Relaxed structures from a DFT study of the aqueous cleavage of the Si-N bond of SiF3-N(SiH3)2 (a cluster model of silicon nitride) by H2F3⁻; 3 further explicit waters

They can include metastable forms and fragments. Learned potentials proposed many of the starting structures.

The products' complex (6 F, 14 H, 1 N, 3 O and 3 Si atoms, charge -1, singlet), relaxed in B3LYP-D4 in a continuum of water:
27
pbc="F F F"
F -1.338 3.562 0.068
Si -0.228 2.324 0.317
F 0.718 0.954 0.625
F -0.219 1.957 -1.332
N 0.839 -0.989 -1.557
Si 0.131 -0.611 -3.099
Si 2.013 -2.219 -1.208
F -0.317 2.588 2.01
F 1.099 3.335 0.181
F -0.458 -1.65 2.764
O -0.415 0.564 3.747
O -1.447 -1.355 0.215
O -1.738 1.186 0.521
H -1.309 -0.283 -2.961
H 0.266 -1.828 -3.939
H 0.808 0.514 -3.792
H 1.993 -2.499 0.249
H 3.402 -1.836 -1.58
H 1.651 -3.441 -1.965
H -0.423 -0.715 3.163
H 0.896 -0.18 -0.924
H -0.355 1.296 3.085
H 0.355 0.672 4.329
H -0.692 -1.411 -0.415
H -1.072 -1.593 1.089
H -1.63 0.18 0.368
H -2.529 1.478 0.041

An intermediate (6 F, 14 H, 1 N, 3 O and 3 Si atoms, charge -1, singlet), relaxed in B3LYP-D4 in a continuum of water:
27
pbc="F F F"
F 1.166 2.841 2.059
Si 0.845 1.691 0.944
F 1.956 0.472 0.882
F 1.761 2.531 -0.209
N -0.584 1.742 -0.031
Si -2.162 1.622 0.711
Si -0.448 2.011 -1.752
F 0.992 -2.033 -2.339
F 0.031 0.782 2.169
F 1.521 -3.169 1.543
O 2.569 -1.823 -0.533
O -1.342 -1.972 -0.903
O -0.474 -1.874 1.63
H -3.144 2.201 -0.24
H -2.227 2.409 1.965
H -2.582 0.229 0.996
H -1.731 1.583 -2.368
H 0.632 1.188 -2.343
H -0.23 3.434 -2.115
H 2.468 -0.924 -0.161
H -0.28 -0.944 1.873
H 1.675 -1.943 -1.572
H -0.831 -1.847 0.697
H 2.268 -2.413 0.199
H 0.636 -2.589 1.603
H -0.56 -1.945 -1.496
H -1.924 -1.261 -1.213

An intermediate (6 F, 14 H, 1 N, 3 O and 3 Si atoms, charge -1, singlet), relaxed in B3LYP-D4 in a continuum of water:
27
pbc="F F F"
F -1.081 -2.5 0.865
Si -0.933 -0.809 0.904
F -0.848 0.952 0.868
F -0.506 -0.811 -0.794
N 0.82 -0.89 1.406
Si 1.598 0.519 2.012
Si 1.638 -2.399 1.284
F -1.524 -0.727 2.491
F -2.577 -0.664 0.344
F 0.797 2.151 -2.687
O -1.308 2.31 -1.229
O -3.058 0.641 -1.928
O 1.619 0.056 -1.957
H 2.912 0.137 2.602
H 0.837 1.201 3.093
H 1.899 1.548 0.976
H 3.092 -2.188 1.534
H 1.198 -3.425 2.272
H 1.534 -3.021 -0.063
H -0.507 2.284 -1.837
H -2.056 1.694 -1.623
H -1.049 1.84 -0.375
H -3.966 0.983 -1.91
H 0.866 -0.331 -1.428
H -2.965 0.078 -1.119
H 1.211 1.211 -2.36
H 2.363 0.16 -1.342

An intermediate (6 F, 14 H, 1 N, 3 O and 3 Si atoms, charge -1, singlet), relaxed in B3LYP-D4 in a continuum of water:
27
pbc="F F F"
F -0.034 -1.645 1.159
Si 1.302 -0.583 1.245
F 2.533 0.577 1.293
F 1.466 -0.693 -0.449
N 0.011 0.914 0.95
Si 0.757 2.391 0.227
Si -1.024 1.268 2.39
F 2.373 -1.85 1.481
F 1.043 -0.402 2.908
F -2.197 0.343 -0.779
O 0.963 -0.098 -3.048
O -1.465 -1.159 -2.477
O -0.62 -3.227 -0.97
H 1.445 3.142 1.294
H -0.371 3.207 -0.285
H 1.647 2.04 -0.891
H -2.059 2.218 1.916
H -0.213 1.935 3.424
H -1.678 0.036 2.862
H 0.937 0.861 -3.192
H -0.611 -0.765 -2.8
H -1.891 -0.323 -1.538
H 1.253 -0.205 -2.119
H -0.399 -2.716 -0.161
H -1.193 -1.983 -1.986
H -1.309 -3.851 -0.696
H -0.666 0.569 0.242

The reactants' complex (6 F, 14 H, 1 N, 3 O and 3 Si atoms, charge -1, singlet), relaxed in B3LYP-D4 in a continuum of water:
27
pbc="F F F"
F 0.722 -3.119 -0.343
Si 1.514 -1.789 -0.709
F 2.712 -2.331 -1.638
F 2.325 -1.302 0.574
N 0.674 -0.648 -1.611
Si -1.065 -0.354 -1.519
Si 1.515 0.316 -2.835
F 2.078 2.203 -0.141
F 0.096 -2.597 2.833
F -0.295 -1.056 1.071
O -1.631 2.489 2.205
O -2.61 -0.073 2.046
O 0.769 1.282 1.676
H -1.404 0.792 -0.653
H -1.451 0.013 -2.908
H -1.803 -1.574 -1.139
H 0.867 1.644 -2.899
H 2.941 0.439 -2.468
H 1.404 -0.333 -4.165
H -2.1 1.621 2.127
H -0.06 -1.954 2.082
H -1.954 3.018 1.46
H -0.042 1.82 1.858
H -1.813 -0.489 1.641
H -3.323 -0.216 1.405
H 0.418 0.385 1.443
H 1.514 1.812 0.606
